Relaxed structures from a DFT study of cleavage through a sheet of Sn on Fe sites in the (110) plane of Fe (Im-3m); 4.55 Sn per nm² or 1 per 4 primitive cells of the plane, neutral cell, cut between atomic planes 1.97 Å apart

They can include metastable forms, forms that only their symmetry keeps from distorting, and reference structures, such as a clean host or a free molecule. Many lattices were held, and may come from another functional. Learned potentials proposed many of the starting structures, and made any amorphous part.

A slab (27 Fe and 1 Sn atoms, net moment 59 μB), relaxed in PBEsol with the first 4 atoms held:
28
Lattice="4.829 0 0 -1.6097 4.5528 0 0 0 24.3" pbc="T T F"
Fe 1.609 2.275 12.164
Fe 4.024 2.275 12.164
Fe 0.804 4.552 12.164
Fe 3.219 4.552 12.164
Fe 0.804 1.137 6.271
Fe 3.219 1.137 6.274
Fe 0 3.414 6.274
Fe 2.414 3.414 6.27
Fe 1.609 2.275 8.235
Fe 4.024 2.276 8.227
Fe 0.805 4.552 8.227
Fe 3.219 4.552 8.235
Fe 0.804 1.137 10.203
Fe 3.219 1.137 10.205
Fe 0 3.414 10.205
Fe 2.414 3.414 10.205
Fe 0.804 1.137 14.142
Fe 3.219 1.137 14.123
Fe 0 3.414 14.123
Fe 2.414 3.414 14.133
Fe 1.62 2.29 16.136
Fe 4.022 2.277 16.091
Fe 3.209 4.537 16.136
Fe 0.806 4.55 16.091
Fe 3.219 1.137 17.982
Fe 0 3.414 17.982
Fe 0.804 1.137 18.082
Sn 2.414 3.414 18.803

A periodic cell of the crystal with a sheet of the guest (Fe27Sn, net moment 56.5 μB), relaxed in PBEsol with its height free:
{"group": "C2/m", "cell": {"a": 5.576, "b": 7.886, "c": 14.098, "beta": 95.67}, "sites": [["Fe", "2b", 0, 0.5, 0], ["Fe", "4e", 0.25, 0.25, 0], ["Fe", "4i", 0.0723, 0, 0.2892], ["Fe", "4i", 0.0724, 0.5, 0.2898], ["Fe", "4i", 0.1418, 0, 0.5697], ["Fe", "4i", 0.1431, 0.5, 0.5699], ["Fe", "4i", 0.2035, 0.5, 0.8486], ["Fe", "4i", 0.2207, 0, 0.8487], ["Fe", "8j", 0.0366, 0.2484, 0.1462], ["Fe", "8j", 0.1074, 0.2503, 0.4295], ["Fe", "8j", 0.1777, 0.25, 0.7109], ["Sn", "2a", 0, 0, 0]]}
